Relaxed surfaces of HgCdTe2 (P213)

Miller indices refer to the conventional cell with roughly a = 8.0 Å. A slab's termination, or an adsorbate's site, needn't be the most stable one. Unless it was free, the lattice is the bulk crystal's, which may come from another functional.

A (111) slab (12 Cd, 12 Hg and 24 Te atoms), relaxed in r2SCAN with the first 18 atoms held:
48
Lattice="11.3247 0 0 5.6624 9.8075 0 0 0 27.9382" pbc="T T F"
Cd 0 0 11.502
Hg 11.325 6.538 11.813
Te 12.927 4.194 12.32
Te 8.494 6.322 12.32
Te 12.553 9.098 12.32
Cd 4.584 0.622 13.262
Cd 8.494 3.659 13.262
Cd 3.909 5.526 13.262
Te 5.662 3.269 13.595
Te 0 0 14.327
Hg 12.389 2.655 14.699
Hg 7.429 7.559 14.699
Hg 14.156 9.402 14.699
Te 10.069 3.994 15.646
Te 14.156 6.723 15.646
Te 9.75 8.898 15.646
Cd 11.325 6.538 16.125
Hg 5.662 3.269 16.437
Te 12.435 2.539 7.386
Te 7.306 7.576 7.386
Te 14.233 9.499 7.386
Hg 0 0 7.682
Te 5.662 3.269 7.887
Hg 7.782 1.863 8.925
Hg 3.385 2.137 8.925
Hg 5.82 5.808 8.925
Te 11.325 6.538 8.861
Cd 11.529 3.807 9.71
Cd 8.857 7.728 9.71
Cd 13.588 8.081 9.71
Te 2.806 0.406 11.027
Te 9.57 2.227 11.027
Te 4.611 7.174 11.027
Te 7.367 1.031 16.851
Te 2.871 2.912 16.851
Te 6.748 5.865 16.851
Cd 2.665 0.34 18.039
Cd 9.698 2.138 18.039
Cd 4.625 7.33 18.039
Hg 13.559 4.836 18.729
Hg 8.734 5.454 18.729
Hg 11.681 9.324 18.729
Te 0 0 18.86
Te 11.325 6.538 19.057
Cd 5.662 3.269 19.932
Te 4.294 0.834 20.379
Te 8.455 3.302 20.379
Te 4.238 5.672 20.379

A (111) slab (12 Cd, 12 Hg and 24 Te atoms), relaxed in r2SCAN with the first 16 atoms held:
48
Lattice="11.3247 0 0 5.6624 9.8075 0 0 0 27.5184" pbc="T T F"
Te 11.325 6.538 11.813
Hg 13.092 4.289 12.186
Hg 8.494 6.132 12.186
Hg 12.389 9.193 12.186
Te 4.406 0.725 13.133
Te 8.494 3.453 13.133
Te 4.087 5.629 13.133
Cd 5.662 3.269 13.612
Hg 0 0 13.923
Te 12.553 2.56 14.43
Te 7.265 7.464 14.43
Te 14.156 9.592 14.43
Cd 10.247 3.891 15.372
Cd 14.156 6.928 15.372
Cd 9.571 8.795 15.372
Te 11.325 6.538 15.705
Te 0 0 6.509
Hg 11.963 2.26 7.976
Hg 7.301 8.124 7.976
Hg 14.71 9.23 7.976
Te 9.986 4.087 8.439
Te 14.117 6.605 8.439
Te 9.871 8.924 8.439
Cd 11.325 6.538 9.024
Hg 5.662 3.269 9.733
Te 7.294 0.919 9.763
Te 2.811 3.031 9.763
Te 6.882 5.857 9.763
Cd 2.919 0.312 10.691
Cd 9.595 2.372 10.691
Cd 4.473 7.124 10.691
Te 0 0 11.049
Te 5.662 3.269 16.491
Hg 7.333 0.804 16.891
Hg 2.692 3.055 16.891
Hg 6.962 5.949 16.891
Te 2.812 0.248 17.73
Te 9.704 2.311 17.73
Te 4.472 7.248 17.73
Cd 0 0 17.77
Hg 11.325 6.538 18.525
Te 12.828 4.201 19.183
Te 8.549 6.405 19.183
Te 12.598 9.009 19.183
Cd 4.923 1.062 19.447
Cd 7.944 3.732 19.447
Cd 4.12 5.014 19.447
Te 5.662 3.269 20.955

A (100) slab (8 Cd, 8 Hg and 16 Te atoms), relaxed in r2SCAN with the first 16 atoms held:
32
Lattice="8.0078 0 0 0 8.0078 0 0 0 28.1679" pbc="T T F"
Te 1.114 1.114 11.194
Te 2.871 5.137 11.213
Cd 6.768 2.764 11.32
Hg 5.253 6.758 11.33
Hg 2.754 2.754 12.834
Cd 1.24 6.768 12.844
Te 5.137 1.133 12.951
Te 6.894 5.118 12.97
Te 1.133 2.871 15.217
Te 2.89 6.894 15.198
Hg 6.758 1.25 15.334
Cd 5.244 5.244 15.324
Cd 2.764 1.24 16.848
Hg 1.25 5.253 16.838
Te 5.118 2.89 16.974
Te 6.875 6.875 16.955
Te 1.221 2.87 6.971
Te 2.806 6.918 6.991
Hg 7.271 1.283 7.96
Cd 4.766 5.348 8.027
Cd 2.693 1.126 8.721
Hg 1.37 5.083 8.666
Te 5.077 2.742 8.983
Te 6.973 6.734 8.994
Te 1.073 1.262 19.185
Te 2.969 5.278 19.174
Cd 6.697 2.877 19.447
Hg 5.373 6.929 19.502
Cd 0.762 6.664 20.141
Hg 3.267 2.72 20.208
Te 5.225 1.134 21.197
Te 6.81 5.093 21.177

A (211) slab (16 Cd, 16 Hg and 32 Te atoms), relaxed in r2SCAN with the first 22 atoms held:
64
Lattice="11.3247 0 0 0 13.8699 0 0 0 27.2566" pbc="T T F"
Cd 4.584 10.842 11.791
Te 4.406 3.98 11.894
Te 1.603 0.654 12.094
Hg 1.767 7.656 12.189
Hg 0 3.033 12.397
Te 0 9.901 12.587
Te 8.494 2.661 12.803
Te 8.494 6.552 12.803
Hg 8.494 9.394 12.803
Cd 8.494 13.706 12.803
Te 5.662 13.227 12.987
Cd 5.662 6.219 13.193
Cd 3.909 1.596 13.425
Te 4.087 8.604 13.528
Te 1.229 5.278 13.728
Hg 1.064 12.28 13.823
Cd 10.247 6.219 15.06
Te 10.069 13.227 15.163
Te 7.265 9.901 15.363
Hg 7.429 3.033 15.458
Hg 5.662 12.28 15.666
Te 5.662 5.278 15.856
Te 2.132 1.991 7.665
Te 9.989 8.892 8.393
Hg 1.111 7.948 8.484
Te 6.041 1.062 8.574
Te 7.246 5.281 8.588
Hg 3.433 13.786 8.952
Cd 11.303 1.498 9.341
Te 2.958 11.151 9.445
Hg 7.232 12.694 9.398
Hg 6.09 7.572 9.465
Cd 2.65 4.015 9.599
Te 3.221 6.887 9.655
Te 11.132 4.336 9.842
Cd 9.348 6.552 10.024
Cd 0.179 10.866 9.962
Te 9.873 13.171 10.272
Te 6.965 10.052 10.418
Hg 6.74 3.11 10.494
Te 2.844 11.851 16.04
Te 2.984 1.919 16.132
Cd 2.885 9.002 16.131
Hg 2.638 4.763 16.165
Te 0.043 8.62 16.252
Cd 0.149 1.547 16.497
Te 9.794 3.948 16.747
Cd 9.552 10.808 16.733
Te 6.887 0.655 16.956
Hg 6.877 7.64 17.139
Hg 11.03 6.973 18.511
Te 4.414 8.616 18.479
Hg 1.986 13.004 18.489
Cd 4.707 1.515 18.551
Hg 8.973 13.623 18.658
Cd 7.903 4.568 18.76
Te 1.626 5.043 18.801
Cd 5.829 11.138 18.967
Cd 4.273 5.866 19.091
Te 0.045 0.927 19.273
Te 8.572 11.007 19.404
Te 8.451 7.222 19.459
Te 5.667 3.692 20.099
Te 4.206 13.057 20.152

A (210) slab (12 Cd, 12 Hg and 24 Te atoms), relaxed in r2SCAN with the first 20 atoms held:
48
Lattice="8.0078 0 0 0 17.9059 0 0 0 24.8953" pbc="T T F"
Hg 6.758 6.604 10.543
Cd 5.244 15.561 10.53
Cd 1.24 0.554 10.784
Hg 2.754 9.512 10.771
Cd 2.764 5.244 11.211
Hg 1.25 14.211 11.216
Te 1.133 7.433 11.941
Te 2.89 16.412 11.95
Te 1.114 3.083 12.151
Te 2.871 12.027 12.177
Te 5.118 5.87 12.744
Te 6.875 14.831 12.718
Te 6.894 10.447 12.946
Te 5.137 1.52 12.954
Cd 6.768 3.708 13.684
Hg 5.253 12.648 13.679
Cd 5.244 8.399 14.111
Hg 6.758 17.347 14.124
Hg 2.754 2.349 14.352
Cd 1.24 11.298 14.366
Hg 2.103 16.706 8.225
Te 0.959 10.3 8.344
Te 0.918 14.323 8.335
Te 2.955 1.349 8.419
Te 3.057 5.301 8.352
Cd 2.059 7.79 8.425
Hg 0.973 3.349 8.521
Te 6.479 4.341 8.737
Cd 2.897 12.331 8.789
Te 5.46 13.223 8.845
Te 5.075 8.671 9.304
Te 6.91 17.582 9.35
Hg 5.692 2.038 10.084
Cd 6.584 10.928 10.077
Hg 1.688 6.915 14.811
Cd 2.58 15.931 14.818
Te 2.906 9.277 15.545
Te 1.072 0.282 15.591
Te 1.456 13.636 16.051
Cd 6.901 14.527 16.106
Te 2.475 4.612 16.158
Hg 4.977 5.604 16.374
Cd 6.063 1.163 16.47
Te 7.061 3.652 16.543
Te 6.959 7.604 16.476
Te 4.922 12.536 16.56
Te 4.963 16.559 16.552
Hg 6.107 10.152 16.67
